Relaxed structures from a DFT study of these cases:
- rutile TiO2 with 4 interstitial H and 1 Ti vacancy in 8 formula units; lowest arrangement found, stress-free
- anatase TiO2 with 4 interstitial H and 1 Ti vacancy in 8 formula units; lowest arrangement found, stress-free

They can include metastable forms, forms that only their symmetry keeps from distorting, and reference structures, such as a clean host or a free molecule. Many lattices were held, and may come from another functional. Learned potentials proposed many of the starting structures, and made any amorphous part.

A crystal, started in the rutile structure (4 H, 16 O and 7 Ti atoms), loosely relaxed in PBEsol with the lattice free:
27
Lattice="4.6246 4.5958 -0.0813 4.6708 -4.642 -0.0062 -4.5913 0.0716 -5.8475" pbc="T T T"
O 3.304 -1.357 -5.847
H 3.245 -0.374 -5.764
H 0.222 3.342 -5.108
Ti 2.231 -2.42 -4.487
O -0.853 0.945 -4.455
Ti 2.466 2.297 -4.533
O 0.949 -0.914 -4.432
O 3.715 0.943 -4.367
O 0.909 3.602 -4.422
Ti 0.038 0.009 -3.063
Ti 4.545 -0.039 -3.104
O 3.257 -1.42 -3.01
O 1.453 1.417 -2.971
O 3.246 3.281 -3.006
O 1.474 -3.248 -2.943
Ti 2.365 -2.32 -1.555
Ti 2.265 2.368 -1.608
O 3.84 -3.633 -1.521
O 1.057 -0.859 -1.549
O 5.58 -0.927 -1.509
O 3.768 0.908 -1.53
H 1.296 -0.163 -0.867
H 4.533 -3.385 -0.845
Ti 4.646 0.035 -0.157
O 1.465 1.39 -0.14
O 6.086 1.358 -0.098
O 3.251 -1.431 -0.047

A crystal, started in the rutile structure (Ti7H4O16), loosely relaxed in PBEsol with the lattice free:
{"group": "C2", "cell": {"a": 13.406, "b": 6.561, "c": 6.529, "beta": 118.02}, "sites": [["H", "4c", 0.0085, 0.1084, 0.2092], ["H", "4c", 0.073, 0.8362, 0.1926], ["O", "4c", 0.0003, 0.4939, 0.8057], ["O", "4c", 0.005, 0.9962, 0.307], ["O", "4c", 0.1229, 0.3005, 0.6257], ["O", "4c", 0.1232, 0.6938, 0.6216], ["O", "4c", 0.1317, 0.7901, 0.149], ["O", "4c", 0.1335, 0.2005, 0.1389], ["O", "4c", 0.2479, 0.997, 0.5546], ["O", "4c", 0.25, 0.0014, 0.9501], ["Ti", "2b", 0, 0.5165, 0.5], ["Ti", "4c", 0.1233, 0.4821, 0.1184], ["Ti", "4c", 0.1328, 0.0204, 0.6416], ["Ti", "4c", 0.2451, 0.0115, 0.2524]]}

A crystal, started in the rutile structure (4 H, 16 O and 7 Ti atoms), loosely relaxed in PBEsol with the lattice free:
27
Lattice="4.5189 4.6725 0.0062 4.6402 -4.7938 0.0569 -4.6199 0.0928 -5.8991" pbc="T T T"
O 1.317 -3.165 -5.825
O -1.387 -1.39 -5.842
O 1.244 1.565 -5.835
H -0.443 -3.634 -5.163
Ti 2.283 -2.562 -4.358
O 1.059 -0.75 -4.403
H 1.85 -0.149 -4.436
O -1.005 0.909 -4.378
O 3.502 0.937 -4.353
Ti 2.123 2.539 -4.364
O 0.912 3.888 -4.248
Ti 4.449 -0.091 -2.998
O 1.298 -3.174 -2.882
O 3.176 -1.459 -2.928
O 1.323 1.494 -2.916
O 3.196 3.266 -2.878
Ti -0.143 0.057 -2.778
O 3.604 -3.745 -1.54
Ti 2.309 -2.442 -1.419
O 5.475 -0.912 -1.418
O 0.951 -0.827 -1.38
O 3.588 0.844 -1.424
Ti 2.055 2.419 -1.433
H 1.248 -0.12 -0.742
H 4.148 3.328 -0.201
Ti 4.47 0.033 -0.073
O 3.193 3.139 -0.005

A crystal, started in the rutile structure (4 H, 16 O and 7 Ti atoms), loosely relaxed in PBEsol with the lattice free:
27
Lattice="4.6058 4.631 0.0355 4.6412 -4.6664 0.0144 -4.6556 0.0041 -5.905" pbc="T T T"
O 1.394 -3.257 -5.859
O -1.417 3.182 -5.875
Ti 4.55 -0.021 -5.754
H 0.365 1.448 -5.787
O 1.35 1.377 -5.823
H -1.203 0.131 -5.075
H 1.281 -0.168 -5.013
Ti 2.269 -2.38 -4.362
O 1.023 -0.881 -4.352
O -0.976 0.844 -4.415
O 3.669 0.858 -4.383
O 0.894 3.737 -4.421
Ti 2.313 2.432 -4.338
O 1.357 1.417 -2.957
O 1.379 -3.246 -2.926
O 3.256 -1.518 -2.931
O 3.19 3.24 -2.904
Ti 4.609 0.042 -2.804
Ti 0.049 0.07 -2.838
O 3.624 0.894 -1.579
O 5.502 -1.054 -1.468
O 0.923 -0.924 -1.478
O 3.733 -3.77 -1.425
Ti 2.368 -2.243 -1.436
Ti 2.383 2.249 -1.411
H 4.832 -1.252 -0.753
O 3.223 -1.481 0.012

A crystal, started in the rutile structure (Ti7H4O16), loosely relaxed in PBEsol with the lattice free:
{"group": "Cm", "cell": {"a": 9.238, "b": 11.851, "c": 6.546, "beta": 134.57}, "sites": [["H", "2a", 0.1384, 0.5, 0.6974], ["H", "2a", 0.3555, 0.5, 0.3041], ["H", "4b", 0.0779, 0.4158, 0.9644], ["O", "2a", 0.2307, 0.5, 0.67], ["O", "2a", 0.2424, 0, 0.686], ["O", "2a", 0.2425, 0.5, 0.2922], ["O", "2a", 0.244, 0, 0.299], ["O", "4b", 0.0365, 0.3677, 0.8063], ["O", "4b", 0.0467, 0.1217, 0.8006], ["O", "4b", 0.2389, 0.2542, 0.692], ["O", "4b", 0.2506, 0.2499, 0.3103], ["O", "4b", 0.4374, 0.1239, 0.1825], ["O", "4b", 0.4488, 0.3644, 0.2093], ["Ti", "2a", 0.2589, 0, 0.9964], ["Ti", "4b", 0.2261, 0.1235, 0.4654], ["Ti", "4b", 0.2612, 0.2541, 0.0078], ["Ti", "4b", 0.2688, 0.3677, 0.5285]]}

A crystal, started in the rutile structure (4 H, 16 O and 7 Ti atoms), relaxed in PBEsol with the lattice free:
27
Lattice="4.5837 4.6144 -0.0127 4.6651 -4.6956 0.0893 -4.6734 0.1059 -5.9243" pbc="T T T"
H 0.351 1.508 -5.765
H -1.235 0.209 -5.165
O -0.98 0.912 -4.501
O 0.864 3.793 -4.51
Ti 2.244 -2.256 -4.418
O 3.682 0.921 -4.413
Ti 2.251 2.528 -4.432
O 0.975 -0.967 -4.212
Ti 0.065 0.07 -3.064
Ti 4.577 0.117 -3.034
O 1.315 1.5 -2.981
O 3.138 3.28 -2.96
O 1.45 -3.271 -2.878
O 3.316 -1.483 -2.912
O 3.648 0.903 -1.617
Ti 2.374 -2.225 -1.49
O 0.945 -0.896 -1.483
Ti 2.43 2.171 -1.514
O 3.742 -3.782 -1.378
O 5.53 -0.905 -1.269
H 4.749 -1.233 -0.708
H 5.881 -0.114 -0.717
Ti -0.043 0.026 -0.126
O 3.252 -1.503 0.018
O 6.001 1.334 -0.003
O 1.41 1.405 -0.024
O 3.224 3.176 -0.029

A crystal, started in the rutile structure (4 H, 16 O and 7 Ti atoms), relaxed in r2SCAN+rVV10 with the lattice free:
27
Lattice="4.578 4.6158 -0.0145 4.6578 -4.6957 0.0718 -4.6546 0.0953 -5.9267" pbc="T T T"
H 0.363 1.531 -5.859
H -1.218 0.247 -5.159
O -0.994 0.914 -4.474
O 0.87 3.793 -4.506
Ti 2.241 -2.257 -4.425
O 3.672 0.91 -4.431
Ti 2.25 2.517 -4.436
O 0.974 -0.957 -4.256
Ti 0.076 0.045 -3.071
Ti 4.568 0.121 -3.048
O 1.319 1.491 -2.98
O 3.146 3.263 -2.962
O 1.435 -3.262 -2.894
O 3.312 -1.482 -2.925
O 3.655 0.886 -1.602
Ti 2.398 -2.24 -1.487
O 0.942 -0.893 -1.49
Ti 2.436 2.151 -1.511
O 3.728 -3.785 -1.396
O 5.538 -0.917 -1.289
H 4.782 -1.239 -0.725
H 5.895 -0.151 -0.747
Ti -0.038 0.017 -0.125
O 3.241 -1.51 0.016
O 5.985 1.35 -0.016
O 1.402 1.405 -0.021
O 3.225 3.17 -0.029

A crystal, started in the rutile structure (4 H, 16 O and 7 Ti atoms), relaxed in LDA with the lattice free:
27
Lattice="4.5363 4.5677 -0.0031 4.6008 -4.632 0.0887 -4.623 0.0907 -5.8809" pbc="T T T"
H 0.33 1.434 -5.61
H -1.218 0.176 -5.158
O -0.944 0.901 -4.512
O 0.854 3.748 -4.488
Ti 2.217 -2.229 -4.383
O 3.627 0.926 -4.369
Ti 2.256 2.475 -4.398
O 0.957 -0.954 -4.185
Ti 0.05 0.072 -3.031
Ti 4.519 0.102 -2.99
O 1.289 1.5 -2.962
O 1.439 -3.247 -2.863
O 3.281 -1.468 -2.893
O 3.096 3.271 -2.934
O 3.597 0.907 -1.608
Ti 2.345 -2.23 -1.478
O 0.933 -0.886 -1.486
Ti 2.382 2.17 -1.497
O 3.686 -3.724 -1.367
O 5.449 -0.878 -1.248
H 4.653 -1.207 -0.684
H 5.804 -0.08 -0.691
Ti -0.02 0.009 -0.11
O 3.227 -1.462 0.009
O 5.925 1.327 0.012
O 1.39 1.393 -0.025
O 3.186 3.158 -0.03
